Relaxed crystal structures

Mn2As2O7 (C2/m), relaxed in r2SCAN+U+rVV10:
{"group": "C2/m", "cell": {"a": 6.758, "b": 8.723, "c": 4.806, "beta": 102.48}, "sites": [["Mn", "4g", 0, 0.3058, 0], ["As", "4i", 0.232, 0, 0.4065], ["O", "2c", 0, 0, 0.5], ["O", "4i", 0.3955, 0, 0.7229], ["O", "8j", 0.2361, 0.1603, 0.2159]]}

KNaMn2O4 (P21/m), relaxed in r2SCAN+U+rVV10:
{"group": "P2_1/m", "cell": {"a": 11.042, "b": 2.876, "c": 6.626, "beta": 110.05}, "sites": [["Mn", "2e", 0.1112, 0.25, 0.1902], ["Mn", "2e", 0.3246, 0.75, 0.0627], ["Na", "2e", 0.1123, 0.25, 0.679], ["K", "2e", 0.3836, 0.75, 0.604], ["O", "2e", 0.1125, 0.75, 0.9898], ["O", "2e", 0.1098, 0.75, 0.3831], ["O", "2e", 0.3449, 0.25, 0.2642], ["O", "2e", 0.3266, 0.25, 0.8759]]}
